Relaxed point defects in Ni2B (I4/mcm)

Each is one defect in a periodic cell, named by the atoms that it adds and removes. Nearby atoms may have rearranged, and its site needn't be the most stable one. Unless it was free, the lattice is the bulk crystal's, which may come from another functional.

One interstitial C atom (B32CNi64), relaxed in r2SCAN with the lattice free:
97
Lattice="-9.8752 0 0 0 9.8752 0 4.9376 -4.9376 -8.505" pbc="T T T"
B 2.467 -2.461 -7.458
B -2.47 -2.461 -7.448
B -4.965 -0.009 -7.422
B 0.016 -0.017 -7.422
B 2.467 2.477 -7.448
B -4.956 4.971 -7.422
B 0.024 4.963 -7.422
B -2.47 2.477 -7.037
Ni -4.099 -3.291 -6.386
Ni 0.841 -3.29 -6.39
Ni -5.782 -1.631 -6.39
Ni -0.841 -1.631 -6.386
Ni -3.311 -0.836 -6.384
Ni 1.638 -0.835 -6.39
Ni 3.298 0.848 -6.386
Ni 0.843 1.636 -6.384
Ni -5.783 3.318 -6.384
Ni 1.637 4.106 -6.386
Ni -1.629 5.79 -6.384
Ni 3.297 5.788 -6.39
Ni -1.594 0.781 -6.328
Ni -4.166 1.601 -6.328
Ni -0.775 3.353 -6.328
Ni -3.346 4.173 -6.328
B -2.47 -2.461 -5.326
B 2.467 -2.461 -5.308
B -4.948 -0.012 -5.303
B 0.018 0 -5.303
B -2.47 2.477 -5.271
B 2.467 2.477 -5.326
B -4.959 4.954 -5.303
B 0.007 4.965 -5.303
Ni -4.093 -1.621 -4.263
Ni 0.823 -1.633 -4.282
Ni -6.58 -0.817 -4.282
Ni -1.63 -0.838 -4.255
Ni 1.628 0.855 -4.263
Ni -5.785 1.637 -4.255
Ni 0.845 3.317 -4.255
Ni -6.568 4.099 -4.263
Ni -3.31 5.792 -4.255
Ni 1.639 5.771 -4.282
Ni -5.764 6.586 -4.282
Ni -0.848 6.575 -4.263
Ni -3.298 0.833 -4.236
Ni -0.826 1.649 -4.236
Ni -4.114 3.305 -4.236
Ni -1.642 4.121 -4.236
B -4.93 0.028 -3.216
B -0.021 0.017 -3.216
B -7.408 2.477 -3.192
B -2.47 2.477 -3.211
B -4.919 4.937 -3.216
B -0.01 4.926 -3.216
B -7.408 7.415 -3.248
B -2.47 7.415 -3.192
Ni -8.284 -0.765 -2.19
Ni -6.532 5.719 -2.19
Ni 0.772 6.539 -2.19
Ni -5.712 8.291 -2.19
Ni -3.3 -0.832 -2.133
Ni -6.566 0.852 -2.134
Ni -1.641 0.851 -2.129
Ni -4.096 1.647 -2.129
Ni 0.839 1.647 -2.133
Ni -5.779 3.307 -2.133
Ni -0.844 3.307 -2.129
Ni -8.249 4.102 -2.134
Ni -3.3 4.103 -2.129
Ni -1.64 5.786 -2.133
Ni -4.095 6.573 -2.134
Ni -0.845 8.256 -2.134
B -7.408 7.415 -1.482
B -4.913 0.025 -1.096
B -0.018 0.034 -1.096
B -7.408 2.477 -1.071
B -2.47 2.477 -1.061
B -4.922 4.92 -1.096
B -0.027 4.929 -1.096
B -2.47 7.415 -1.071
Ni -3.306 0.845 -0.007
Ni -8.246 0.855 -0.007
Ni -5.774 1.643 -0.007
Ni -0.838 1.641 -0.007
Ni -9.041 3.311 -0.007
Ni -4.102 3.313 -0.007
Ni -6.57 4.099 -0.007
Ni -1.634 4.109 -0.007
Ni -8.339 5.705 -0.007
Ni -3.304 5.781 -0.007
Ni -5.698 6.483 -0.007
Ni -0.848 6.577 -0.007
C -7.408 7.415 -0.007
Ni -9.118 8.346 -0.007
Ni -4.092 8.252 -0.007
Ni -1.636 9.048 -0.007
Ni -6.476 9.125 -0.007

One interstitial H atom (B32HNi64), relaxed in r2SCAN with the lattice free:
97
Lattice="-9.8548 0 0 0 9.8548 0 4.9274 -4.9274 -8.461" pbc="T T T"
B 2.464 -2.463 -7.41
B -2.463 -2.426 -7.41
B -4.928 -0.001 -7.41
B 0.002 -0.001 -7.41
B -2.463 2.424 -7.41
B 2.464 2.461 -7.41
B -4.965 4.926 -7.41
H -2.463 4.926 -7.41
B 0.039 4.926 -7.41
Ni 0.839 -3.298 -6.351
Ni -5.763 -1.628 -6.353
Ni -0.833 -1.626 -6.351
Ni 1.63 -0.836 -6.353
Ni 3.299 0.834 -6.353
Ni -4.093 1.624 -6.351
Ni 0.837 1.626 -6.353
Ni -5.765 3.296 -6.351
Ni -4.096 -3.295 -6.348
Ni -3.301 -0.831 -6.35
Ni -1.625 0.829 -6.35
Ni -0.83 3.293 -6.348
Ni -3.324 4.065 -6.33
Ni 1.634 4.088 -6.35
Ni -1.602 5.787 -6.33
Ni 3.294 5.764 -6.35
B -2.467 -2.454 -5.283
B 2.464 -2.461 -5.293
B -4.93 -0.001 -5.293
B 0.004 -0.001 -5.293
B -2.459 2.452 -5.283
B 2.464 2.46 -5.293
B -4.938 4.931 -5.283
B 0.011 4.922 -5.283
Ni -4.094 -1.629 -4.236
Ni 0.837 -1.628 -4.237
Ni -6.557 -0.835 -4.24
Ni -1.627 -0.833 -4.236
Ni -3.299 0.831 -4.236
Ni 1.631 0.833 -4.24
Ni -5.764 1.626 -4.237
Ni -0.832 1.627 -4.236
Ni -4.097 3.293 -4.225
Ni 0.837 3.295 -4.236
Ni -6.558 4.09 -4.236
Ni -1.628 4.091 -4.235
Ni -3.298 5.761 -4.235
Ni 1.632 5.763 -4.236
Ni -5.763 6.557 -4.236
Ni -0.829 6.56 -4.225
B -4.928 -0.001 -3.178
B 0.002 -0.001 -3.178
B -7.39 2.462 -3.178
B -2.463 2.464 -3.182
B -4.926 4.927 -3.182
B -0.001 4.926 -3.182
B -7.391 7.391 -3.178
B -2.463 7.389 -3.182
Ni -8.226 -0.836 -2.124
Ni -3.296 -0.837 -2.124
Ni -6.556 0.834 -2.124
Ni -1.631 0.835 -2.124
Ni -4.091 1.63 -2.123
Ni 0.83 1.633 -2.135
Ni -5.76 3.299 -2.123
Ni -0.836 3.299 -2.122
Ni -8.227 4.094 -2.124
Ni -3.297 4.093 -2.12
Ni -6.554 5.759 -2.124
Ni -1.63 5.76 -2.12
Ni -4.09 6.553 -2.122
Ni 0.833 6.554 -2.123
Ni -5.757 8.22 -2.135
Ni -0.836 8.223 -2.123
B -4.916 0.003 -1.076
B -0.01 -0.005 -1.076
B -7.386 2.474 -1.076
B -2.463 2.466 -1.066
B -4.924 4.926 -1.066
B -0.003 4.926 -1.066
B -7.395 7.379 -1.076
B -2.463 7.387 -1.066
Ni -3.293 0.837 -0.01
Ni -8.252 0.86 -0.03
Ni -5.758 1.632 -0.012
Ni -0.838 1.629 -0.008
Ni -9.021 3.301 -0.008
Ni -4.091 3.299 -0.007
Ni -6.553 4.097 -0.01
Ni -1.629 4.092 -0.006
Ni -8.229 5.756 -0.01
Ni -3.298 5.761 -0.006
Ni -5.761 6.552 -0.008
Ni -0.836 6.554 -0.007
Ni -9.024 8.221 -0.012
Ni -4.089 8.224 -0.008
Ni -6.53 8.993 -0.03
Ni -1.633 9.016 -0.01

One interstitial N atom (B32NNi64), relaxed in r2SCAN with the lattice free:
97
Lattice="-9.8732 0 0 0 9.8732 0 4.9366 -4.9366 -8.5072" pbc="T T T"
B 2.467 -2.46 -7.463
B -2.47 -2.46 -7.445
B -4.967 -0.011 -7.413
B 0.018 -0.021 -7.413
B 2.467 2.476 -7.445
B -4.957 4.974 -7.413
B 0.028 4.964 -7.413
B -2.47 2.476 -7.091
Ni -4.097 -3.293 -6.387
Ni 0.84 -3.288 -6.393
Ni -5.779 -1.632 -6.393
Ni -0.842 -1.627 -6.387
Ni -3.308 -0.835 -6.384
Ni 1.639 -0.833 -6.393
Ni 3.3 0.849 -6.387
Ni 0.842 1.639 -6.384
Ni -5.781 3.314 -6.384
Ni 1.634 4.104 -6.387
Ni -1.632 5.788 -6.384
Ni 3.295 5.786 -6.393
Ni -1.604 0.798 -6.33
Ni -4.148 1.611 -6.33
Ni -0.792 3.342 -6.33
Ni -3.336 4.154 -6.33
B -2.47 -2.46 -5.325
B 2.467 -2.46 -5.316
B -4.945 -0.01 -5.306
B 0.017 0.001 -5.306
B -2.47 2.476 -5.27
B 2.467 2.476 -5.325
B -4.956 4.952 -5.306
B 0.006 4.963 -5.306
Ni -4.094 -1.621 -4.264
Ni 0.824 -1.632 -4.286
Ni -6.578 -0.818 -4.286
Ni -1.63 -0.836 -4.256
Ni 1.627 0.852 -4.264
Ni -5.782 1.637 -4.256
Ni 0.843 3.316 -4.256
Ni -6.567 4.101 -4.264
Ni -3.309 5.789 -4.256
Ni 1.639 5.771 -4.286
Ni -5.764 6.585 -4.286
Ni -0.846 6.573 -4.264
Ni -3.298 0.834 -4.235
Ni -0.827 1.648 -4.235
Ni -4.112 3.305 -4.235
Ni -1.641 4.119 -4.235
B -7.406 7.413 -3.25
B -4.931 0.027 -3.215
B -0.02 0.015 -3.215
B -7.406 2.476 -3.196
B -2.47 2.476 -3.205
B -4.92 4.938 -3.215
B -0.009 4.926 -3.215
B -2.47 7.413 -3.196
Ni -8.272 -0.782 -2.19
Ni -6.54 5.735 -2.19
Ni 0.789 6.547 -2.19
Ni -5.728 8.279 -2.19
Ni -3.302 -0.832 -2.134
Ni -1.642 0.849 -2.128
Ni -6.568 0.851 -2.136
Ni -4.097 1.648 -2.128
Ni 0.839 1.644 -2.134
Ni -5.779 3.309 -2.134
Ni -0.842 3.305 -2.128
Ni -8.244 4.102 -2.136
Ni -3.298 4.104 -2.128
Ni -1.637 5.785 -2.134
Ni -4.095 6.575 -2.136
Ni -0.844 8.251 -2.136
B -7.406 7.413 -1.43
B -4.909 0.027 -1.108
B -0.021 0.037 -1.108
B -7.406 2.476 -1.075
B -2.47 2.476 -1.058
B -4.919 4.915 -1.108
B -0.031 4.926 -1.108
B -2.47 7.413 -1.075
Ni -3.304 0.842 -0.007
Ni -8.243 0.856 -0.007
Ni -5.775 1.64 -0.007
Ni -0.836 1.642 -0.007
Ni -9.037 3.312 -0.007
Ni -4.104 3.311 -0.007
Ni -6.57 4.097 -0.007
Ni -1.635 4.111 -0.007
Ni -8.361 5.689 -0.007
Ni -3.306 5.782 -0.007
Ni -5.682 6.459 -0.007
Ni -0.849 6.577 -0.007
N -7.406 7.413 -0.007
Ni -4.09 8.25 -0.007
Ni -9.13 8.368 -0.007
Ni -1.634 9.044 -0.007
Ni -6.452 9.137 -0.007

One interstitial O atom (B32Ni64O), relaxed in r2SCAN with the lattice free:
97
Lattice="-9.9045 -0.0015 0 0.0015 9.8959 0 4.9515 -4.9472 -8.481" pbc="T T T"
Ni -4.108 -1.638 -8.48
B -4.843 4.95 -7.733
B -2.435 -2.445 -7.466
B 2.435 -2.419 -7.523
B -2.444 2.441 -7.46
B 2.429 2.424 -7.522
B -4.945 -0.006 -7.421
B 0.004 -0.001 -7.416
B 0.005 4.942 -7.426
Ni 0.795 -3.315 -6.368
Ni -3.955 -3.163 -6.368
Ni -5.792 -1.629 -6.368
Ni -0.841 -1.628 -6.368
Ni -3.305 -0.793 -6.368
Ni 1.634 -0.847 -6.368
Ni -1.624 0.843 -6.368
Ni 3.316 0.805 -6.368
Ni -4.101 1.646 -6.368
Ni 0.857 1.623 -6.368
Ni -5.989 3.097 -6.368
Ni -0.79 3.296 -6.368
Ni -3.143 3.992 -6.368
Ni 1.635 4.094 -6.368
O -5.293 4.88 -6.368
Ni -1.622 5.796 -6.368
Ni 3.083 6.01 -6.368
B -2.435 -2.445 -5.27
B -4.945 -0.006 -5.314
B 0.004 -0.001 -5.319
B -2.444 2.441 -5.275
B 0.005 4.942 -5.309
B 2.435 -2.419 -5.213
B 2.429 2.424 -5.213
B -4.843 4.95 -5.002
Ni -4.108 -1.638 -4.255
Ni -3.314 0.831 -4.251
Ni 0.822 -1.629 -4.24
Ni -6.576 -0.839 -4.24
Ni -1.628 -0.829 -4.248
Ni 1.63 0.812 -4.235
Ni -5.783 1.609 -4.238
Ni -0.825 1.625 -4.243
Ni -4.087 3.272 -4.225
Ni 0.838 3.312 -4.24
Ni -6.609 4.065 -4.185
Ni -1.62 4.097 -4.25
Ni -3.26 5.798 -4.237
Ni 1.636 5.774 -4.245
Ni -5.795 6.592 -4.22
Ni -0.825 6.575 -4.246
B -4.943 -0.01 -3.18
B 0 -0.002 -3.155
B -7.431 2.445 -3.162
B -2.454 2.459 -3.169
B 0.007 4.942 -3.18
B -7.436 7.422 -3.175
B -2.459 7.434 -3.173
B -4.958 4.933 -3.146
Ni -0.821 8.236 -2.154
Ni -8.253 -0.843 -2.134
Ni -3.315 -0.848 -2.139
Ni -6.581 0.828 -2.12
Ni -1.645 0.826 -2.137
Ni -4.102 1.622 -2.127
Ni 0.841 1.635 -2.124
Ni -5.774 3.287 -2.101
Ni -0.833 3.307 -2.132
Ni -8.267 4.099 -2.116
Ni -3.3 4.106 -2.12
Ni -6.596 5.773 -2.117
Ni -1.628 5.777 -2.134
Ni -4.11 6.582 -2.13
Ni 0.851 6.571 -2.127
Ni -5.785 8.254 -2.123
B -4.946 -0.007 -1.074
B -0.006 -0.014 -1.108
B -7.412 2.485 -1.081
B -2.485 2.474 -1.08
B -4.952 4.945 -1.099
B 0.01 4.938 -1.074
B -7.405 7.406 -1.085
B -2.478 7.394 -1.092
Ni -1.656 9.014 -0.069
Ni -8.213 0.849 -0.017
Ni -3.317 0.825 -0.01
Ni -5.778 1.626 -0.008
Ni -0.843 1.645 -0.034
Ni -4.129 3.318 -0.014
Ni -6.58 4.118 -0.007
Ni -1.623 4.109 -0.014
Ni -8.265 5.778 -0.003
Ni -3.322 5.759 -0.02
Ni -5.777 6.572 -0.011
Ni -0.83 6.558 -0.016
Ni -9.039 8.219 -0.029
Ni -4.113 8.259 -0.014
Ni -6.571 9.044 -0.005

One interstitial F atom (B32FNi64, net moment 2.7 μB), relaxed in r2SCAN with the lattice free:
97
Lattice="-9.8946 0 0 0 9.8946 0 4.9473 -4.9473 -8.5044" pbc="T T T"
Ni -0.823 -3.299 -8.481
Ni 0.84 -1.635 -8.502
Ni 4.108 1.633 -8.502
Ni -4.123 3.297 -8.481
B 2.474 -2.47 -7.448
B -2.473 -2.374 -7.448
B -4.952 -0.001 -7.448
B 0.005 -0.001 -7.448
B -2.473 2.372 -7.448
B 2.474 2.468 -7.448
B -5.048 4.946 -7.448
F -2.473 4.946 -7.448
B 0.101 4.946 -7.448
Ni -4.123 -3.299 -6.415
Ni 0.871 -3.3 -6.385
Ni -5.787 -1.635 -6.395
Ni -0.825 -1.604 -6.385
Ni -3.316 -0.827 -6.377
Ni 1.64 -0.835 -6.389
Ni -1.631 0.825 -6.377
Ni 3.308 0.833 -6.389
Ni -4.121 1.602 -6.385
Ni 0.84 1.633 -6.395
Ni -5.817 3.299 -6.385
Ni -0.823 3.297 -6.415
Ni 1.648 4.104 -6.377
Ni 3.3 5.789 -6.377
Ni -3.448 3.972 -6.168
Ni -1.498 5.921 -6.168
B 2.478 -2.467 -5.324
B -2.491 -2.428 -5.285
B -4.954 -0.005 -5.324
B 0.008 0.003 -5.324
B -2.456 2.426 -5.285
B 2.47 2.465 -5.324
B 0.047 4.929 -5.285
B -4.994 4.964 -5.285
Ni -4.11 -1.633 -4.262
Ni 0.849 -1.626 -4.266
Ni -6.589 -0.832 -4.295
Ni -1.631 -0.832 -4.255
Ni -3.315 0.83 -4.255
Ni 1.643 0.831 -4.295
Ni -5.795 1.624 -4.266
Ni -0.836 1.631 -4.262
Ni 0.843 3.309 -4.262
Ni -6.589 4.104 -4.255
Ni -1.626 4.1 -4.26
Ni -3.32 5.793 -4.26
Ni 1.643 5.788 -4.255
Ni -5.789 6.584 -4.262
Ni -4.14 3.28 -4.138
Ni -0.806 6.613 -4.138
B -4.946 0.002 -3.206
B 0 -0.004 -3.206
B -7.417 2.473 -3.206
B -2.47 2.472 -3.186
B -4.947 4.949 -3.186
B 0.001 4.943 -3.186
B -7.424 7.419 -3.206
B -2.476 7.421 -3.186
Ni 0.807 1.666 -2.254
Ni -5.754 8.227 -2.254
Ni -8.267 -0.848 -2.132
Ni -3.304 -0.843 -2.137
Ni -6.574 0.846 -2.132
Ni -1.642 0.841 -2.137
Ni -4.105 1.636 -2.13
Ni -5.783 3.315 -2.13
Ni -0.848 3.321 -2.126
Ni -8.263 4.115 -2.137
Ni -3.305 4.115 -2.097
Ni -6.578 5.777 -2.137
Ni -1.642 5.778 -2.097
Ni -4.098 6.571 -2.126
Ni 0.837 6.578 -2.13
Ni -0.842 8.256 -2.13
B -4.9 0.017 -1.107
B -0.046 -0.018 -1.107
B -7.403 2.519 -1.107
B -2.477 2.48 -1.068
B -4.939 4.942 -1.068
B -0.007 4.95 -1.068
B -7.438 7.373 -1.107
B -2.469 7.412 -1.068
Ni -8.395 0.974 -0.224
Ni -6.446 8.919 -0.224
Ni -3.299 0.842 -0.015
Ni -0.87 1.647 -0.007
Ni -9.068 3.343 -0.007
Ni -6.578 4.121 -0.015
Ni -1.639 4.112 -0.003
Ni -8.263 5.772 -0.015
Ni -3.307 5.78 -0.003
Ni -5.773 6.55 -0.007
Ni -4.077 8.246 -0.007
Ni -1.647 9.051 -0.015
